Relaxed structures from a DFT study of these cases:
- MoO2Cl2 adsorbed on a full inhibitor layer of CF3COOH (bound by CF3COOH → C2OF3* + O* + ½ H2; 3.9 per nm²) on bare Mo(110)
- the reaction MoO2Cl2 → MoOCl2* + O* at a full inhibitor layer of CF3COOH (bound by CF3COOH → C2OF3* + O* + ½ H2; 3.9 per nm²) on bare Mo(110)
- the reaction MoO2Cl2 → MoO2Cl* + Cl* at a full inhibitor layer of CF3COOH (bound by CF3COOH → C2OF3* + O* + ½ H2; 3.9 per nm²) on bare Mo(110)
- the reaction [O]* + MoO2Cl2 → Cl* + [O]MoO2Cl* at a full inhibitor layer of CF3COOH (bound by CF3COOH → C2OF3* + O* + ½ H2; 3.9 per nm²) on bare Mo(110)
- MoO2Cl2 adsorbed on a full inhibitor layer of CF3COOH (bound by CF3COOH → C2OF3* + O* + ½ H2; 3.9 per nm²), less one molecule per cell, on bare Mo(110)
- the reaction MoO2Cl2 → MoO2Cl* + Cl* at a full inhibitor layer of CF3COOH (bound by CF3COOH → C2OF3* + O* + ½ H2; 3.9 per nm²), less one molecule per cell, on bare Mo(110)

They can include metastable forms and reference structures, such as a clean host or a free molecule. Learned potentials proposed many of the starting structures, and made any amorphous part.

A slab (C12Cl2F18Mo89O14), relaxed in r2SCAN+rVV10 with the first 44 atoms held:
135
Lattice="12.9631 0 0 -6.1003 11.8623 0 0 0 25" pbc="T T F"
Mo 6.482 0 6
Mo 9.15 0.539 6
Mo 11.819 1.078 6
Mo 1.525 1.618 6
Mo 4.194 2.157 6
Mo 6.863 2.696 6
Mo 9.532 3.235 6
Mo -0.762 3.774 6
Mo 1.906 4.314 6
Mo 4.575 4.853 6
Mo 7.244 5.392 6
Mo -3.05 5.931 6
Mo -0.381 6.47 6
Mo 2.288 7.01 6
Mo 4.957 7.549 6
Mo 7.625 8.088 6
Mo -2.669 8.627 6
Mo 0 9.166 6
Mo 2.669 9.706 6
Mo 5.338 10.245 6
Mo -4.957 10.784 6
Mo -2.288 11.323 6
Mo 0 0 8.223
Mo 2.669 0.539 8.223
Mo 5.338 1.078 8.223
Mo 8.007 1.618 8.223
Mo 10.676 2.157 8.223
Mo 0.381 2.696 8.223
Mo 3.05 3.235 8.223
Mo 5.719 3.774 8.223
Mo 8.388 4.314 8.223
Mo -1.906 4.853 8.223
Mo 0.763 5.392 8.223
Mo 3.431 5.931 8.223
Mo 6.1 6.47 8.223
Mo 8.769 7.01 8.223
Mo -1.525 7.549 8.223
Mo 1.144 8.088 8.223
Mo 3.813 8.627 8.223
Mo 6.482 9.166 8.223
Mo -3.813 9.706 8.223
Mo -1.144 10.245 8.223
Mo 1.525 10.784 8.223
Mo 4.194 11.323 8.223
Mo 4.172 2.136 10.386
Mo 9.533 3.254 10.429
Mo -0.726 3.764 10.442
Mo 1.9 4.313 10.438
Mo 4.971 7.536 10.431
Mo 2.69 9.685 10.426
Mo -4.952 10.761 10.41
Mo 6.477 0.002 10.454
Mo 9.136 0.551 10.482
Mo 11.818 1.095 10.468
Mo 1.524 1.6 10.455
Mo 6.848 2.697 10.481
Mo 4.562 4.851 10.495
Mo 7.235 5.363 10.454
Mo 9.905 5.924 10.479
Mo -0.394 6.45 10.476
Mo 2.319 7.003 10.458
Mo 7.625 8.104 10.455
Mo -2.657 8.609 10.471
Mo 0.012 9.167 10.48
Mo 5.359 10.269 10.486
Mo -2.288 11.31 10.486
Mo 2.553 0.557 12.623
Mo 7.891 1.608 12.619
Mo 10.579 2.174 12.623
Mo 2.996 3.246 12.63
Mo 5.708 3.795 12.594
Mo 8.758 6.945 12.617
Mo 1.093 8.057 12.568
Mo 4.193 11.345 12.604
Mo 5.253 1.182 12.681
Mo 0.272 2.708 12.69
Mo 8.362 4.335 12.708
Mo -1.962 4.716 12.72
Mo 0.759 5.404 12.716
Mo 3.398 6.007 12.686
Mo 6.121 6.549 12.658
Mo 3.872 8.716 12.703
Mo 6.506 9.126 12.666
Mo -3.722 9.695 12.698
Mo -1.059 10.247 12.712
Mo 1.688 10.729 12.727
Mo 0.107 0 12.753
Mo -1.646 7.536 12.756
O 3.662 1.735 13.818
O 6.752 4.933 13.803
O -0.357 4.23 13.884
O -0.001 6.989 13.944
O -2.166 9.114 13.904
O 0.555 9.459 13.933
O 3.194 10.168 13.936
C 6.805 0.244 14.094
O 10.738 0.823 14.162
C 12.068 1.281 14.185
C 9.688 5.513 14.226
O 4.541 7.072 14.183
O 7.542 10.269 14.166
C -4.328 11.142 14.243
O -0.617 11.687 14.198
C 2.96 4.44 14.33
O -2.981 6.879 14.264
C 5.485 8.073 14.257
O 2.16 5.508 14.361
F 8.37 1.612 15.065
C 7.358 0.721 15.409
F 4.919 3.673 15.394
Mo 0.769 8.074 15.51
C -0.683 1.813 15.591
F 8.716 3.901 15.639
C 3.68 4.172 15.649
C 9.212 5.151 15.62
C 5.76 8.45 15.729
C -3.858 11.136 15.704
F 0.572 2.261 15.753
F 3.318 0.037 15.875
F 11.434 2.828 15.858
O 2.378 8.181 15.88
F 8.246 5.98 16.039
F 7.068 8.371 15.998
F 5.369 9.716 15.954
F -3.555 9.886 16.085
F 6.485 1.381 16.158
F 1.837 11.649 16.151
F 3.022 3.259 16.364
F 3.827 5.264 16.392
F 12.03 0.874 16.506
F 10.206 5.213 16.508
F -4.819 11.57 16.522
F 5.12 7.656 16.579
Cl 0.112 6.347 16.831
Cl -0.354 9.587 16.751

A slab (C12Cl2F18Mo89O14), relaxed in r2SCAN+rVV10 with the first 44 atoms held:
135
Lattice="12.9631 0 0 -6.1003 11.8623 0 0 0 25" pbc="T T F"
Mo 6.482 0 6
Mo 9.15 0.539 6
Mo 11.819 1.078 6
Mo 1.525 1.618 6
Mo 4.194 2.157 6
Mo 6.863 2.696 6
Mo 9.532 3.235 6
Mo -0.762 3.774 6
Mo 1.906 4.314 6
Mo 4.575 4.853 6
Mo 7.244 5.392 6
Mo -3.05 5.931 6
Mo -0.381 6.47 6
Mo 2.288 7.01 6
Mo 4.957 7.549 6
Mo 7.625 8.088 6
Mo -2.669 8.627 6
Mo 0 9.166 6
Mo 2.669 9.706 6
Mo 5.338 10.245 6
Mo -4.957 10.784 6
Mo -2.288 11.323 6
Mo 0 0 8.223
Mo 2.669 0.539 8.223
Mo 5.338 1.078 8.223
Mo 8.007 1.618 8.223
Mo 10.676 2.157 8.223
Mo 0.381 2.696 8.223
Mo 3.05 3.235 8.223
Mo 5.719 3.774 8.223
Mo 8.388 4.314 8.223
Mo -1.906 4.853 8.223
Mo 0.763 5.392 8.223
Mo 3.431 5.931 8.223
Mo 6.1 6.47 8.223
Mo 8.769 7.01 8.223
Mo -1.525 7.549 8.223
Mo 1.144 8.088 8.223
Mo 3.813 8.627 8.223
Mo 6.482 9.166 8.223
Mo -3.813 9.706 8.223
Mo -1.144 10.245 8.223
Mo 1.525 10.784 8.223
Mo 4.194 11.323 8.223
Mo 4.166 2.132 10.38
Mo 9.524 3.25 10.443
Mo 1.89 4.314 10.436
Mo 4.975 7.532 10.435
Mo 2.695 9.687 10.419
Mo -4.951 10.756 10.412
Mo 9.135 0.546 10.477
Mo 11.811 1.094 10.472
Mo 1.511 1.602 10.457
Mo 6.845 2.689 10.479
Mo -0.743 3.78 10.471
Mo 4.555 4.847 10.495
Mo 7.232 5.367 10.461
Mo 9.903 5.919 10.467
Mo -0.387 6.46 10.465
Mo 2.324 7.004 10.451
Mo 7.63 8.102 10.468
Mo -2.65 8.614 10.457
Mo 0.014 9.177 10.478
Mo 5.36 10.263 10.488
Mo -2.291 11.307 10.488
Mo 0.375 11.859 10.451
Mo 2.551 0.551 12.624
Mo 7.891 1.601 12.615
Mo 10.595 2.135 12.615
Mo 2.977 3.236 12.633
Mo 5.681 3.771 12.585
Mo 8.792 6.924 12.582
Mo 1.118 8.061 12.555
Mo 4.189 11.34 12.611
Mo 5.258 1.151 12.679
Mo 0.252 2.713 12.697
Mo 8.32 4.319 12.748
Mo -1.992 4.751 12.709
Mo 0.782 5.389 12.712
Mo 3.395 6.004 12.689
Mo 6.135 6.527 12.664
Mo -1.614 7.514 12.679
Mo 3.87 8.709 12.697
Mo 6.515 9.111 12.669
Mo -3.707 9.667 12.709
Mo -1.069 10.242 12.728
Mo 1.683 10.74 12.731
Mo -5.999 11.86 12.766
O 3.668 1.729 13.814
O 6.694 4.898 13.825
O -0.372 4.242 13.872
O 0.018 6.992 13.903
O -2.154 9.034 13.902
O 0.558 9.455 13.925
O 3.187 10.16 13.934
C 6.809 0.249 14.112
O 10.724 0.811 14.184
C 12.057 1.261 14.204
O -2.687 6.412 14.151
O 4.551 7.071 14.174
O 7.545 10.258 14.162
C -4.324 11.131 14.242
O -0.61 11.683 14.224
C 2.961 4.431 14.334
C 9.411 5.342 14.258
C 5.482 8.084 14.257
O 2.158 5.499 14.366
F 8.327 1.716 15.047
C 7.366 0.765 15.414
F 4.894 3.625 15.422
Mo 0.768 8.075 15.49
C -0.696 1.811 15.603
C 3.674 4.17 15.658
C 9.053 5.187 15.733
C 5.711 8.493 15.73
C -3.867 11.133 15.706
F 0.557 2.265 15.762
F 3.285 0.062 15.891
F 11.417 2.828 15.855
F 8.344 4.075 15.942
O 2.373 8.138 15.884
F 5.278 9.751 15.924
F 7.013 8.463 16.034
F 8.309 6.234 16.123
F -3.531 9.887 16.083
F 1.916 11.73 16.142
F 6.479 1.381 16.179
F 2.982 3.297 16.392
F 3.854 5.274 16.378
F 12.018 0.885 16.531
F 10.138 5.145 16.505
F -4.848 11.533 16.518
F 5.076 7.695 16.58
Cl -0.298 9.624 16.744
Cl 0.035 6.361 16.788

A slab (C12Cl2F18Mo89O14, net moment 0.7 μB), relaxed in r2SCAN+rVV10 with the first 44 atoms held:
135
Lattice="12.9631 0 0 -6.1003 11.8623 0 0 0 25" pbc="T T F"
Mo 6.482 0 6
Mo 9.15 0.539 6
Mo 11.819 1.078 6
Mo 1.525 1.618 6
Mo 4.194 2.157 6
Mo 6.863 2.696 6
Mo 9.532 3.235 6
Mo -0.762 3.774 6
Mo 1.906 4.314 6
Mo 4.575 4.853 6
Mo 7.244 5.392 6
Mo -3.05 5.931 6
Mo -0.381 6.47 6
Mo 2.288 7.01 6
Mo 4.957 7.549 6
Mo 7.625 8.088 6
Mo -2.669 8.627 6
Mo 0 9.166 6
Mo 2.669 9.706 6
Mo 5.338 10.245 6
Mo -4.957 10.784 6
Mo -2.288 11.323 6
Mo 0 0 8.223
Mo 2.669 0.539 8.223
Mo 5.338 1.078 8.223
Mo 8.007 1.618 8.223
Mo 10.676 2.157 8.223
Mo 0.381 2.696 8.223
Mo 3.05 3.235 8.223
Mo 5.719 3.774 8.223
Mo 8.388 4.314 8.223
Mo -1.906 4.853 8.223
Mo 0.763 5.392 8.223
Mo 3.431 5.931 8.223
Mo 6.1 6.47 8.223
Mo 8.769 7.01 8.223
Mo -1.525 7.549 8.223
Mo 1.144 8.088 8.223
Mo 3.813 8.627 8.223
Mo 6.482 9.166 8.223
Mo -3.813 9.706 8.223
Mo -1.144 10.245 8.223
Mo 1.525 10.784 8.223
Mo 4.194 11.323 8.223
Mo 4.173 2.135 10.386
Mo 9.531 3.252 10.429
Mo -0.726 3.763 10.442
Mo 1.9 4.314 10.44
Mo 4.972 7.536 10.428
Mo 2.693 9.687 10.421
Mo -4.951 10.76 10.41
Mo 6.477 0.002 10.453
Mo 9.137 0.553 10.482
Mo 11.818 1.097 10.47
Mo 1.525 1.6 10.457
Mo 6.848 2.696 10.482
Mo 4.562 4.851 10.495
Mo 7.235 5.365 10.455
Mo 9.903 5.922 10.478
Mo -0.397 6.447 10.472
Mo 2.318 7.004 10.454
Mo 7.625 8.104 10.456
Mo -2.657 8.605 10.473
Mo 0.014 9.16 10.489
Mo 5.359 10.27 10.483
Mo -2.284 11.307 10.488
Mo 2.556 0.554 12.622
Mo 7.89 1.61 12.619
Mo 10.576 2.174 12.628
Mo 2.997 3.246 12.629
Mo 5.707 3.796 12.594
Mo 8.763 6.945 12.619
Mo 1.096 8.062 12.553
Mo 4.194 11.344 12.602
Mo 5.256 1.177 12.686
Mo 0.27 2.712 12.693
Mo 8.366 4.333 12.708
Mo -1.96 4.717 12.714
Mo 0.754 5.416 12.72
Mo 3.397 6.011 12.686
Mo 6.118 6.55 12.657
Mo 3.872 8.714 12.695
Mo 6.507 9.12 12.668
Mo -3.72 9.693 12.7
Mo -1.062 10.252 12.717
Mo 1.686 10.736 12.729
Mo 0.11 0.001 12.754
Mo -1.641 7.535 12.758
O 3.661 1.734 13.819
O 6.754 4.938 13.798
O -0.358 4.235 13.884
O -2.16 9.115 13.91
O 0.568 9.456 13.932
O 3.192 10.164 13.93
O 0.016 7.012 13.956
C 6.806 0.245 14.1
O 10.746 0.818 14.161
C 12.073 1.285 14.185
C 9.696 5.515 14.224
O 4.532 7.079 14.186
O 7.534 10.268 14.168
C -4.332 11.137 14.244
O -0.615 11.683 14.205
C 2.963 4.44 14.328
O -2.98 6.88 14.267
C 5.474 8.081 14.258
O 2.161 5.506 14.362
F 8.388 1.575 15.1
C 7.358 0.704 15.422
F 4.923 3.668 15.385
C -0.685 1.82 15.592
F 8.691 3.895 15.6
C 3.687 4.174 15.645
C 9.199 5.141 15.607
Mo 0.682 8.097 15.581
C 5.734 8.474 15.729
C -3.864 11.132 15.704
F 0.567 2.275 15.756
F 3.324 0.015 15.871
F 11.425 2.831 15.852
O 2.299 8.207 15.913
F 5.372 9.753 15.929
F 8.232 5.973 16.022
F 7.036 8.367 16.019
F -3.585 9.878 16.09
F 6.488 1.374 16.167
F 1.806 11.61 16.162
F 3.028 3.265 16.365
F 3.842 5.267 16.385
F 12.029 0.882 16.508
F 10.176 5.182 16.513
F -4.818 11.587 16.519
F 5.06 7.71 16.58
Cl -0.452 9.609 16.81
Cl 0.035 6.34 16.865

A slab (C12Cl2F18Mo89O14), relaxed in r2SCAN+rVV10 with the first 44 atoms held:
135
Lattice="12.9631 0 0 -6.1003 11.8623 0 0 0 25" pbc="T T F"
Mo 6.482 0 6
Mo 9.15 0.539 6
Mo 11.819 1.078 6
Mo 1.525 1.618 6
Mo 4.194 2.157 6
Mo 6.863 2.696 6
Mo 9.532 3.235 6
Mo -0.762 3.774 6
Mo 1.906 4.314 6
Mo 4.575 4.853 6
Mo 7.244 5.392 6
Mo -3.05 5.931 6
Mo -0.381 6.47 6
Mo 2.288 7.01 6
Mo 4.957 7.549 6
Mo 7.625 8.088 6
Mo -2.669 8.627 6
Mo 0 9.166 6
Mo 2.669 9.706 6
Mo 5.338 10.245 6
Mo -4.957 10.784 6
Mo -2.288 11.323 6
Mo 0 0 8.223
Mo 2.669 0.539 8.223
Mo 5.338 1.078 8.223
Mo 8.007 1.618 8.223
Mo 10.676 2.157 8.223
Mo 0.381 2.696 8.223
Mo 3.05 3.235 8.223
Mo 5.719 3.774 8.223
Mo 8.388 4.314 8.223
Mo -1.906 4.853 8.223
Mo 0.763 5.392 8.223
Mo 3.431 5.931 8.223
Mo 6.1 6.47 8.223
Mo 8.769 7.01 8.223
Mo -1.525 7.549 8.223
Mo 1.144 8.088 8.223
Mo 3.813 8.627 8.223
Mo 6.482 9.166 8.223
Mo -3.813 9.706 8.223
Mo -1.144 10.245 8.223
Mo 1.525 10.784 8.223
Mo 4.194 11.323 8.223
Mo 1.535 1.599 10.444
Mo 4.178 2.142 10.388
Mo 9.528 3.252 10.421
Mo -0.724 3.758 10.425
Mo 1.909 4.316 10.432
Mo 4.967 7.538 10.434
Mo 2.682 9.69 10.442
Mo -4.946 10.756 10.402
Mo 6.494 0.004 10.454
Mo 9.133 0.545 10.484
Mo 11.822 1.099 10.457
Mo 6.848 2.698 10.483
Mo 4.559 4.861 10.501
Mo 7.235 5.364 10.456
Mo 9.907 5.923 10.477
Mo -0.39 6.448 10.477
Mo 2.301 7.02 10.497
Mo 7.625 8.101 10.451
Mo -2.654 8.598 10.453
Mo 0.024 9.161 10.522
Mo 5.359 10.267 10.471
Mo -2.269 11.307 10.491
Mo 2.556 0.566 12.621
Mo 7.889 1.598 12.606
Mo 10.561 2.183 12.632
Mo 3.001 3.25 12.643
Mo 5.714 3.803 12.595
Mo 8.762 6.943 12.601
Mo -1.115 10.284 12.621
Mo 4.223 11.365 12.571
Mo 5.247 1.18 12.679
Mo 0.278 2.697 12.663
Mo 8.369 4.328 12.713
Mo -1.97 4.719 12.678
Mo 0.775 5.373 12.688
Mo 3.404 6.001 12.707
Mo 6.129 6.555 12.665
Mo 1.069 8.065 12.653
Mo 3.895 8.706 12.686
Mo 6.526 9.132 12.659
Mo -3.747 9.706 12.673
Mo -5.982 11.852 12.728
Mo -1.614 7.594 12.777
Mo 1.709 10.702 12.792
O 3.666 1.723 13.834
O -0.372 4.211 13.833
O 6.759 4.946 13.803
O -2.184 9.151 13.872
O 3.317 10.216 13.918
O -0.025 6.851 13.982
C 6.823 0.285 14.11
C 12.112 1.291 14.147
O 10.786 0.829 14.154
C 9.727 5.535 14.2
O 4.508 7.121 14.193
C 5.464 8.114 14.247
O 7.623 10.224 14.178
O -0.58 11.646 14.166
C 2.974 4.457 14.345
O -2.987 6.906 14.256
C -4.341 11.186 14.252
O 2.143 5.513 14.394
Cl 0.967 9.289 14.788
F 8.462 1.401 15.291
F 4.933 3.633 15.34
C 7.272 0.758 15.474
C -0.564 1.798 15.545
F 8.722 3.851 15.486
F 0.605 2.457 15.588
C 3.742 4.217 15.636
C 9.234 5.103 15.566
C 5.702 8.547 15.708
C -3.837 11.304 15.716
F 5.52 9.87 15.841
F -2.629 10.743 15.86
F 6.417 1.626 16.021
F 11.431 2.629 15.964
F 8.273 5.908 16.032
Mo 0.236 6.782 15.997
F 2.381 0.718 16.081
F 6.955 8.258 16.077
F 4.008 5.334 16.312
F 12.462 0.787 16.423
F 3.076 3.391 16.441
O 0.028 5.175 16.404
F 1.384 11.654 16.365
F 10.212 5.078 16.472
O -1.132 7.556 16.567
F 4.872 7.936 16.55
F -4.668 10.693 16.56
Cl 1.928 7.445 17.33

A slab (C12Cl2F18Mo89O14), relaxed in r2SCAN+rVV10 with the first 44 atoms held:
135
Lattice="12.9631 0 0 -6.1003 11.8623 0 0 0 25" pbc="T T F"
Mo 6.482 0 6
Mo 9.15 0.539 6
Mo 11.819 1.078 6
Mo 1.525 1.618 6
Mo 4.194 2.157 6
Mo 6.863 2.696 6
Mo 9.532 3.235 6
Mo -0.762 3.774 6
Mo 1.906 4.314 6
Mo 4.575 4.853 6
Mo 7.244 5.392 6
Mo -3.05 5.931 6
Mo -0.381 6.47 6
Mo 2.288 7.01 6
Mo 4.957 7.549 6
Mo 7.625 8.088 6
Mo -2.669 8.627 6
Mo 0 9.166 6
Mo 2.669 9.706 6
Mo 5.338 10.245 6
Mo -4.957 10.784 6
Mo -2.288 11.323 6
Mo 0 0 8.223
Mo 2.669 0.539 8.223
Mo 5.338 1.078 8.223
Mo 8.007 1.618 8.223
Mo 10.676 2.157 8.223
Mo 0.381 2.696 8.223
Mo 3.05 3.235 8.223
Mo 5.719 3.774 8.223
Mo 8.388 4.314 8.223
Mo -1.906 4.853 8.223
Mo 0.763 5.392 8.223
Mo 3.431 5.931 8.223
Mo 6.1 6.47 8.223
Mo 8.769 7.01 8.223
Mo -1.525 7.549 8.223
Mo 1.144 8.088 8.223
Mo 3.813 8.627 8.223
Mo 6.482 9.166 8.223
Mo -3.813 9.706 8.223
Mo -1.144 10.245 8.223
Mo 1.525 10.784 8.223
Mo 4.194 11.323 8.223
Mo 6.477 0.002 10.445
Mo 4.168 2.135 10.385
Mo 9.525 3.251 10.438
Mo 1.892 4.313 10.432
Mo 4.972 7.531 10.436
Mo 2.697 9.686 10.419
Mo -4.947 10.753 10.412
Mo 9.146 0.556 10.474
Mo 11.816 1.093 10.477
Mo 1.518 1.6 10.46
Mo 6.845 2.691 10.481
Mo -0.746 3.771 10.464
Mo 4.553 4.85 10.501
Mo 7.23 5.367 10.462
Mo 9.901 5.919 10.467
Mo -0.387 6.453 10.466
Mo 2.32 7.011 10.45
Mo 7.63 8.1 10.468
Mo -2.647 8.606 10.459
Mo 0.023 9.162 10.488
Mo 5.363 10.264 10.484
Mo -2.282 11.305 10.488
Mo 2.559 0.55 12.626
Mo 7.887 1.619 12.609
Mo 10.576 2.143 12.634
Mo 2.962 3.251 12.65
Mo 5.677 3.782 12.592
Mo 8.794 6.919 12.589
Mo 1.119 8.083 12.566
Mo 4.196 11.346 12.616
Mo 5.265 1.153 12.687
Mo 0.246 2.704 12.696
Mo 8.319 4.315 12.748
Mo -1.991 4.754 12.703
Mo 0.768 5.365 12.657
Mo 3.365 6.027 12.715
Mo 6.122 6.535 12.666
Mo -1.606 7.529 12.691
Mo 3.867 8.722 12.694
Mo 6.511 9.108 12.669
Mo -3.712 9.666 12.701
Mo -1.062 10.248 12.713
Mo 1.682 10.783 12.708
Mo -5.989 11.853 12.758
O 3.671 1.737 13.816
O 6.712 4.917 13.821
O 0.585 9.502 13.805
O -0.374 4.255 13.873
O 0.052 6.947 13.94
O -2.151 9.044 13.887
O 3.179 10.166 13.926
C 6.807 0.269 14.137
O 10.742 0.815 14.184
C 12.078 1.26 14.196
C 9.466 5.309 14.249
O -2.721 6.453 14.155
O 4.552 7.055 14.191
O 7.565 10.233 14.163
C -4.316 11.12 14.242
O -0.612 11.672 14.21
C 5.451 8.101 14.255
C 2.95 4.449 14.353
O 2.104 5.524 14.417
F 4.941 3.672 15.33
F 8.445 1.322 15.413
C 7.282 0.628 15.523
C -0.656 1.783 15.6
C 3.716 4.172 15.638
C 9.144 5.077 15.715
C 5.681 8.53 15.719
C -3.846 11.11 15.702
F 0.608 2.217 15.75
Mo 0.829 6.891 15.772
F 3.315 0.028 15.882
F 11.478 2.811 15.876
F 8.541 3.893 15.875
F 5.408 9.837 15.864
O 2.088 7.902 16.132
F 6.959 8.338 16.071
F -3.518 9.859 16.07
F 6.409 1.4 16.18
F 8.316 6.033 16.164
F 1.422 11.413 16.271
F 3.1 3.252 16.381
F 3.903 5.261 16.388
F 12.054 0.851 16.52
F 10.243 5.102 16.477
F -4.814 11.514 16.527
F 4.916 7.85 16.567
Cl -0.923 7.992 16.646
Cl 0.731 5.15 17.184

A slab (C12Cl2F18Mo89O14), relaxed in r2SCAN+rVV10 with the first 44 atoms held:
135
Lattice="12.9631 0 0 -6.1003 11.8623 0 0 0 25" pbc="T T F"
Mo 6.482 0 6
Mo 9.15 0.539 6
Mo 11.819 1.078 6
Mo 1.525 1.618 6
Mo 4.194 2.157 6
Mo 6.863 2.696 6
Mo 9.532 3.235 6
Mo -0.762 3.774 6
Mo 1.906 4.314 6
Mo 4.575 4.853 6
Mo 7.244 5.392 6
Mo -3.05 5.931 6
Mo -0.381 6.47 6
Mo 2.288 7.01 6
Mo 4.957 7.549 6
Mo 7.625 8.088 6
Mo -2.669 8.627 6
Mo 0 9.166 6
Mo 2.669 9.706 6
Mo 5.338 10.245 6
Mo -4.957 10.784 6
Mo -2.288 11.323 6
Mo 0 0 8.223
Mo 2.669 0.539 8.223
Mo 5.338 1.078 8.223
Mo 8.007 1.618 8.223
Mo 10.676 2.157 8.223
Mo 0.381 2.696 8.223
Mo 3.05 3.235 8.223
Mo 5.719 3.774 8.223
Mo 8.388 4.314 8.223
Mo -1.906 4.853 8.223
Mo 0.763 5.392 8.223
Mo 3.431 5.931 8.223
Mo 6.1 6.47 8.223
Mo 8.769 7.01 8.223
Mo -1.525 7.549 8.223
Mo 1.144 8.088 8.223
Mo 3.813 8.627 8.223
Mo 6.482 9.166 8.223
Mo -3.813 9.706 8.223
Mo -1.144 10.245 8.223
Mo 1.525 10.784 8.223
Mo 4.194 11.323 8.223
Mo 6.477 0.007 10.445
Mo 4.174 2.14 10.391
Mo 9.533 3.254 10.423
Mo -0.73 3.753 10.433
Mo 1.9 4.315 10.436
Mo 4.968 7.536 10.432
Mo 2.692 9.686 10.425
Mo -4.949 10.755 10.41
Mo 9.15 0.561 10.474
Mo 11.822 1.095 10.471
Mo 1.53 1.598 10.457
Mo 6.848 2.698 10.479
Mo 4.56 4.854 10.5
Mo 7.233 5.365 10.452
Mo 9.903 5.922 10.475
Mo -0.396 6.444 10.479
Mo 2.314 7.011 10.458
Mo 7.627 8.102 10.456
Mo -2.651 8.601 10.476
Mo 0.016 9.152 10.495
Mo 5.362 10.27 10.482
Mo -2.278 11.308 10.486
Mo 2.563 0.551 12.624
Mo 7.882 1.629 12.603
Mo 10.546 2.18 12.645
Mo 2.986 3.253 12.644
Mo 5.709 3.807 12.598
Mo 8.765 6.94 12.609
Mo 1.095 8.077 12.576
Mo 4.203 11.352 12.609
Mo 5.263 1.18 12.691
Mo 0.261 2.698 12.688
Mo 8.37 4.331 12.714
Mo -1.954 4.722 12.694
Mo 0.748 5.383 12.662
Mo 3.376 6.026 12.712
Mo 6.105 6.554 12.659
Mo 3.871 8.73 12.7
Mo 6.504 9.117 12.67
Mo -3.722 9.694 12.692
Mo -1.052 10.257 12.705
Mo 1.692 10.776 12.703
Mo -5.98 11.856 12.747
Mo -1.646 7.541 12.787
O 3.663 1.737 13.823
O 6.772 4.956 13.797
O 0.586 9.513 13.808
O -0.362 4.238 13.875
O -2.16 9.123 13.901
O 3.187 10.172 13.929
O 0.035 6.949 13.981
C 6.831 0.288 14.13
O 10.755 0.832 14.164
C 12.092 1.284 14.172
C 9.718 5.51 14.208
O 4.53 7.078 14.202
O 7.555 10.254 14.17
C -4.316 11.127 14.246
O -0.593 11.691 14.186
C 2.966 4.456 14.344
O -3.013 6.885 14.282
C 5.464 8.089 14.262
O 2.116 5.524 14.412
F 4.976 3.694 15.292
C 7.281 0.587 15.541
F 8.491 1.188 15.508
F 8.831 3.777 15.527
C -0.63 1.78 15.583
C 3.743 4.175 15.621
C 9.282 5.053 15.583
F 0.639 2.205 15.728
C 5.737 8.484 15.729
C -3.824 11.102 15.701
Mo 0.867 6.899 15.786
F 11.514 2.804 15.889
F 5.464 9.785 15.914
F -2.723 11.831 15.855
F 7.027 8.284 16.032
F 8.297 5.811 16.079
O 2.144 7.899 16.118
F -3.552 9.841 16.074
F 6.433 1.409 16.176
F 1.295 11.338 16.273
F 3.15 3.237 16.359
F 3.927 5.256 16.38
F 12.086 0.828 16.485
F 10.295 5.094 16.456
F -4.755 11.559 16.54
F 5.001 7.781 16.584
Cl -0.856 8.027 16.677
Cl 0.777 5.15 17.188
